Relaxed surfaces of Sn3Ge4Sb2Zn11Te10 (I-4m2)

Miller indices refer to the conventional cell with roughly a = 4.3 Å, c = 90.9 Å. A slab's termination, or an adsorbate's site, needn't be the most stable one. Unless it was free, the lattice is the bulk crystal's, which may come from another functional.

A (001) slab (8 Ge, 4 Sb, 6 Sn, 20 Te and 22 Zn atoms), relaxed in PBEsol:
60
Lattice="6.0874 0 0 0 6.0874 0 0 0 59.7885" pbc="T T F"
Zn 1.522 1.522 8.534
Te 5.881 3.25 8.578
Te 3.25 5.881 8.578
Zn 4.566 1.522 10.144
Zn 1.522 4.566 10.144
Te 0.018 0.018 11.677
Te 3.026 3.026 11.677
Zn 1.522 1.522 13.211
Zn 4.566 4.566 13.16
Te 6.079 3.052 14.696
Te 3.052 6.079 14.696
Zn 4.566 1.522 16.207
Zn 1.522 4.566 16.207
Te 0.002 0.002 17.718
Te 3.042 3.042 17.718
Zn 1.522 1.522 19.231
Zn 4.566 4.566 19.225
Te 6.086 3.045 20.745
Te 3.045 6.086 20.745
Zn 4.566 1.522 22.269
Zn 1.522 4.566 22.269
Sb 0 0 23.708
Sb 3.043 3.043 23.708
Ge 1.522 1.522 25.289
Ge 4.566 4.566 25.289
Sn 3.044 0 26.824
Sn 0 3.044 26.824
Ge 4.566 1.522 28.355
Ge 1.522 4.566 28.355
Sn 0 0 29.894
Sn 3.044 3.044 29.894
Ge 1.522 1.522 31.434
Ge 4.566 4.566 31.434
Sn 3.044 0 32.965
Sn 0 3.044 32.965
Ge 4.566 1.522 34.5
Ge 1.522 4.566 34.499
Sb 0 0 36.08
Sb 3.043 3.044 36.08
Zn 1.522 1.522 37.519
Zn 4.566 4.566 37.519
Te 3.045 0.001 39.043
Te 6.086 3.043 39.043
Zn 4.566 1.522 40.564
Zn 1.522 4.566 40.557
Te 3.042 3.046 42.07
Te 0.002 6.085 42.07
Zn 1.522 1.522 43.582
Zn 4.566 4.566 43.582
Te 3.052 0.008 45.092
Te 6.079 3.035 45.092
Zn 4.566 1.522 46.629
Zn 1.522 4.566 46.577
Te 3.026 3.062 48.112
Te 0.018 6.069 48.112
Zn 1.522 1.522 49.645
Zn 4.566 4.566 49.645
Te 3.25 0.206 51.21
Te 5.881 2.838 51.21
Zn 1.522 4.566 51.254

A (001) slab (4 Ge, 2 Sb, 3 Sn, 10 Te and 11 Zn atoms), relaxed in PBEsol with the first 24 atoms held:
30
Lattice="4.3044 0 0 0 4.3044 0 0 0 58.252" pbc="T T F"
Ge 2.152 0 11.751
Sn 0 0 13.282
Ge 0 2.152 14.818
Sb 2.152 2.152 16.397
Zn 2.152 0 17.839
Te 0 0 19.363
Zn 0 2.152 20.881
Te 2.152 2.152 22.391
Zn 2.152 0 23.903
Te 0 0 25.413
Zn 0 2.152 26.924
Te 2.152 2.152 28.434
Zn 2.152 0 29.945
Te 0 0 31.455
Zn 0 2.152 32.965
Te 2.152 2.152 34.476
Zn 2.152 0 35.986
Te 0 0 37.496
Zn 0 2.152 39.007
Te 2.152 2.152 40.517
Zn 2.152 0 42.027
Te 0 0 43.539
Zn 0 2.152 45.049
Te 2.152 2.152 46.568
Sn 0 0 7.069
Ge 0 2.152 8.662
Sn 2.152 2.152 10.19
Zn 2.152 0 48.074
Sb 0 0 49.577
Ge 0 2.152 51.2

A (101) slab (12 Ge, 6 Sb, 9 Sn, 30 Te and 33 Zn atoms), relaxed in PBEsol with the first 32 atoms held:
90
Lattice="4.3044 0 0 -2.1522 45.5594 0 0 0 26.9613" pbc="T T F"
Ge 0 40.754 11.222
Sn 2.152 45.356 11.44
Ge 2.152 1.335 11.512
Sb 0 5.976 11.732
Zn 2.152 7.417 11.8
Te 0 11.963 12.015
Zn 2.152 13.473 12.086
Te 0 17.999 12.3
Zn 2.152 19.508 12.372
Te 0 24.034 12.586
Zn 2.152 25.543 12.657
Te 0 30.069 12.871
Zn 2.152 31.578 12.943
Te 0 36.113 13.157
Zn 2.152 37.635 13.229
Sn 0 42.187 13.444
Ge 2.152 43.716 13.517
Sn 2.152 2.762 13.735
Ge 0 4.297 13.807
Te 2.152 8.836 14.022
Zn 0 10.353 14.094
Te 2.152 14.88 14.308
Zn 0 16.389 14.379
Te 2.152 20.915 14.593
Zn 0 22.424 14.664
Te 2.152 26.95 14.878
Zn 0 28.459 14.95
Te 2.152 32.986 15.164
Zn 0 34.495 15.235
Sb 2.152 38.973 15.447
Ge 0 40.55 15.522
Sn 2.152 45.153 15.739
Ge 2.152 1.732 6.957
Sb 0 5.777 7.264
Te 0 12.038 7.55
Te 0 18.087 7.825
Sn 0 0.409 7.856
Zn 2.152 7.043 8.093
Te 0 24.126 8.109
Zn 2.152 13.204 8.33
Te 0 30.163 8.393
Zn 2.152 19.255 8.609
Te 0 36.151 8.642
Zn 2.152 25.294 8.894
Sn 0 42.236 8.95
Zn 2.152 31.332 9.182
Ge 2.152 43.742 9.317
Sn 2.152 2.888 9.388
Zn 2.152 37.372 9.353
Ge 0 4.494 9.527
Zn 0 10.59 9.735
Te 2.152 9.058 9.752
Te 2.152 15.125 10.048
Zn 0 16.652 10.013
Te 2.152 21.164 10.335
Zn 0 22.692 10.297
Te 2.152 27.201 10.622
Zn 0 28.73 10.579
Te 2.152 33.237 10.909
Zn 0 34.771 10.87
Sb 2.152 39.193 11.169
Ge 2.152 1.117 15.785
Sb 0 5.727 16.028
Zn 2.152 7.274 16.13
Te 0 11.777 16.298
Zn 2.152 13.311 16.454
Te 0 17.845 16.565
Zn 2.152 19.363 16.745
Te 0 23.88 16.849
Zn 2.152 25.398 17.03
Te 0 29.913 17.136
Zn 2.152 31.431 17.31
Te 0 35.973 17.442
Sn 2.152 3.126 17.472
Zn 2.152 37.519 17.621
Sn 0 42.343 17.552
Zn 0 9.681 17.801
Zn 0 15.778 18.097
Ge 2.152 43.82 18.066
Ge 0 4.428 18.391
Zn 0 21.82 18.389
Te 2.152 8.433 18.482
Zn 0 27.852 18.675
Te 2.152 14.539 18.767
Zn 0 33.89 18.953
Te 2.152 20.583 19.06
Ge 0 40.21 19.116
Te 2.152 26.616 19.346
Te 2.152 32.654 19.625
Sb 2.152 38.879 19.911

A (103) slab (12 Ge, 6 Sb, 9 Sn, 30 Te and 33 Zn atoms), relaxed in PBEsol with the first 30 atoms held:
90
Lattice="4.3044 0 0 -2.1522 45.9643 0 0 0 26.4374" pbc="T T F"
Te 0 10.85 11.413
Te 2.152 26.108 11.404
Sn 0 41.412 11.402
Zn 2.152 12.347 11.626
Zn 0 27.603 11.616
Ge 2.152 42.928 11.617
Sn 2.152 1.529 12.265
Te 0 16.833 12.262
Te 2.152 32.091 12.253
Ge 0 3.05 12.48
Zn 2.152 18.329 12.474
Zn 0 33.586 12.465
Te 2.152 7.549 13.119
Te 0 22.815 13.111
Sb 2.152 38.025 13.095
Zn 0 9.053 13.332
Zn 2.152 24.31 13.323
Ge 0 39.589 13.317
Te 2.152 13.54 13.969
Te 0 28.797 13.959
Sn 2.152 44.15 13.964
Zn 0 15.035 14.181
Zn 2.152 30.292 14.172
Ge 0 45.675 14.18
Sb 0 4.311 14.833
Te 2.152 19.522 14.817
Te 0 34.787 14.809
Zn 2.152 5.739 15.036
Zn 0 21.017 15.029
Zn 2.152 36.295 15.023
Te 2.152 26.56 7.024
Te 0 11.266 7.059
Ge 2.152 43.802 7.079
Te 0 17.37 7.841
Te 2.152 32.609 7.836
Sn 0 42.4 7.777
Zn 2.152 12.346 7.914
Zn 0 27.629 7.881
Ge 0 4.106 8.032
Sb 2.152 38.605 8.565
Sn 2.152 2.647 8.678
Te 2.152 8.027 8.692
Zn 2.152 18.454 8.745
Te 0 23.35 8.685
Zn 0 33.681 8.738
Zn 2.152 24.808 9.025
Zn 0 9.511 9.057
Ge 0 40.093 9.078
Sn 2.152 44.715 9.623
Te 0 29.432 9.747
Te 2.152 14.178 9.756
Zn 0 15.693 9.837
Ge 2.152 0.318 9.893
Zn 2.152 30.94 9.854
Sb 0 4.913 10.595
Te 2.152 20.189 10.646
Zn 0 21.736 10.642
Te 0 35.459 10.609
Zn 2.152 37.009 10.643
Zn 2.152 6.489 10.712
Te 0 10.34 15.647
Te 2.152 25.64 15.628
Sn 0 40.801 15.743
Ge 2.152 42.331 15.895
Zn 2.152 11.847 15.983
Zn 0 27.157 16.008
Sn 2.152 0.838 16.541
Te 0 16.269 16.507
Te 2.152 31.565 16.483
Ge 0 2.434 16.715
Zn 2.152 17.757 16.777
Zn 0 33.065 16.831
Zn 0 8.198 16.996
Zn 2.152 23.54 16.999
Sb 2.152 37.678 17.247
Te 2.152 6.887 17.486
Te 0 22.213 17.468
Sn 2.152 44.202 17.77
Zn 0 14.09 17.87
Zn 2.152 29.407 17.86
Ge 0 39.162 17.873
Te 2.152 12.797 18.425
Te 0 28.101 18.434
Zn 2.152 35.467 18.589
Zn 2.152 4.499 18.675
Zn 0 19.952 18.732
Ge 0 45.391 18.845
Sb 0 3.186 19.219
Te 0 34.157 19.19
Te 2.152 18.696 19.256

A (105) slab (12 Ge, 6 Sb, 9 Sn, 30 Te and 33 Zn atoms), relaxed in PBEsol with the first 30 atoms held:
90
Lattice="4.3044 0 0 -2.1522 46.7635 0 0 0 25.8216" pbc="T T F"
Te 2.152 10.337 11.347
Te 0 19.651 11.338
Te 2.152 28.967 11.329
Sn 0 38.327 11.331
Sb 0 1.068 11.366
Zn 2.152 2.471 11.698
Zn 0 11.807 11.694
Zn 2.152 21.121 11.685
Zn 0 30.437 11.676
Ge 2.152 39.817 11.683
Te 0 6.9 12.746
Te 2.152 16.216 12.737
Te 0 25.531 12.728
Sb 2.152 34.8 12.708
Sn 0 44.304 12.744
Zn 2.152 8.372 13.094
Zn 0 17.686 13.085
Zn 2.152 27.001 13.075
Ge 0 36.337 13.071
Ge 2.152 45.799 13.098
Te 2.152 3.458 14.143
Te 0 12.781 14.136
Te 2.152 22.096 14.127
Te 0 31.419 14.12
Sn 2.152 40.82 14.132
Zn 0 4.936 14.493
Zn 2.152 14.251 14.484
Zn 0 23.566 14.475
Zn 2.152 32.901 14.471
Ge 0 42.319 14.486
Sb 0 1.892 6.872
Te 0 20.543 7.04
Te 2.152 29.844 7.044
Te 2.152 11.226 7.053
Ge 2.152 41.046 7.154
Sn 0 39.583 7.753
Zn 2.152 2.933 7.973
Zn 0 12.208 8.02
Zn 2.152 21.526 8.009
Zn 0 30.811 8.007
Sb 2.152 35.768 8.253
Te 0 7.842 8.393
Te 2.152 17.164 8.387
Te 0 26.467 8.376
Ge 0 0.179 8.807
Zn 2.152 9.264 8.831
Zn 0 18.586 8.82
Zn 2.152 27.88 8.843
Ge 0 37.2 8.9
Sn 0 45.439 9.095
Sn 2.152 41.671 9.771
Te 2.152 4.497 10.036
Te 0 13.826 10.048
Te 2.152 23.137 10.039
Te 0 32.469 10.011
Zn 0 6.045 10.188
Zn 2.152 15.349 10.161
Zn 0 24.664 10.166
Zn 2.152 33.989 10.178
Ge 0 43.162 10.327
Te 2.152 9.428 15.538
Te 0 18.786 15.516
Te 2.152 28.137 15.491
Sn 0 37.308 15.593
Sb 2.152 46.71 15.57
Zn 2.152 1.407 15.83
Ge 2.152 38.814 15.855
Zn 0 10.901 15.968
Zn 2.152 20.253 15.982
Zn 0 29.611 16.033
Zn 2.152 7.184 16.699
Zn 0 16.577 16.708
Zn 2.152 25.933 16.677
Sb 2.152 34.065 16.824
Sn 0 43.381 16.949
Te 2.152 15.22 17.04
Te 0 24.559 17.011
Te 0 5.834 17.059
Ge 2.152 44.945 17.54
Ge 0 35.493 17.575
Sn 2.152 40.529 17.868
Zn 0 3.398 18.029
Zn 2.152 31.775 18.009
Zn 2.152 12.873 18.124
Zn 0 22.229 18.114
Te 2.152 2.114 18.421
Te 0 11.571 18.53
Te 2.152 20.918 18.534
Te 0 30.397 18.496
Ge 0 41.583 18.997
